Relaxed surfaces of Rb2NaLiSr4I12 (C2/m)

Miller indices refer to the conventional cell with roughly a = 16.3 Å, b = 9.5 Å, c = 24.2 Å, beta = 96.1°. A slab's termination, or an adsorbate's site, needn't be the most stable one. Unless it was free, the lattice is the bulk crystal's, which may come from another functional.

A (001) slab (24 I, 2 Li, 2 Na, 4 Rb and 8 Sr atoms), relaxed in r2SCAN+rVV10:
40
Lattice="9.3547 0 0 4.6191 8.1347 0 0 0 37.6872" pbc="T T F"
I 4.835 2.815 8.515
I 9.347 2.839 8.504
I 7.084 6.726 8.504
I 11.739 6.834 8.451
Li 7.081 4.122 9.519
Sr 0.137 0.079 10.204
Sr 4.766 0.068 10.249
Sr 2.412 4.111 10.249
I 7.138 1.433 12.094
I 4.771 5.499 12.094
I 2.435 1.418 12.161
I 9.449 5.501 12.159
Rb 11.848 6.897 14.548
Rb 7.038 4.097 14.554
I 2.47 1.438 17.043
I 7.106 1.404 17.044
I 4.73 5.486 17.044
I 9.459 5.506 16.967
Na 4.79 2.788 18.844
Sr 9.467 2.788 18.844
Sr 7.1 6.856 18.844
Na 11.777 6.856 18.844
I 4.85 0.091 20.644
I 7.11 4.139 20.644
I 2.474 4.173 20.644
I 0.121 0.071 20.721
Rb 2.542 1.48 23.133
Rb 11.706 6.815 23.139
I 0.131 0.076 25.528
I 7.145 4.159 25.526
I 4.809 0.078 25.594
I 2.442 4.143 25.594
Sr 7.168 1.466 27.438
Sr 4.814 5.509 27.438
Sr 9.443 5.497 27.483
Li 2.499 1.455 28.168
I 9.588 2.737 29.184
I 4.745 2.762 29.172
I 11.814 6.878 29.236
I 7.115 6.986 29.184
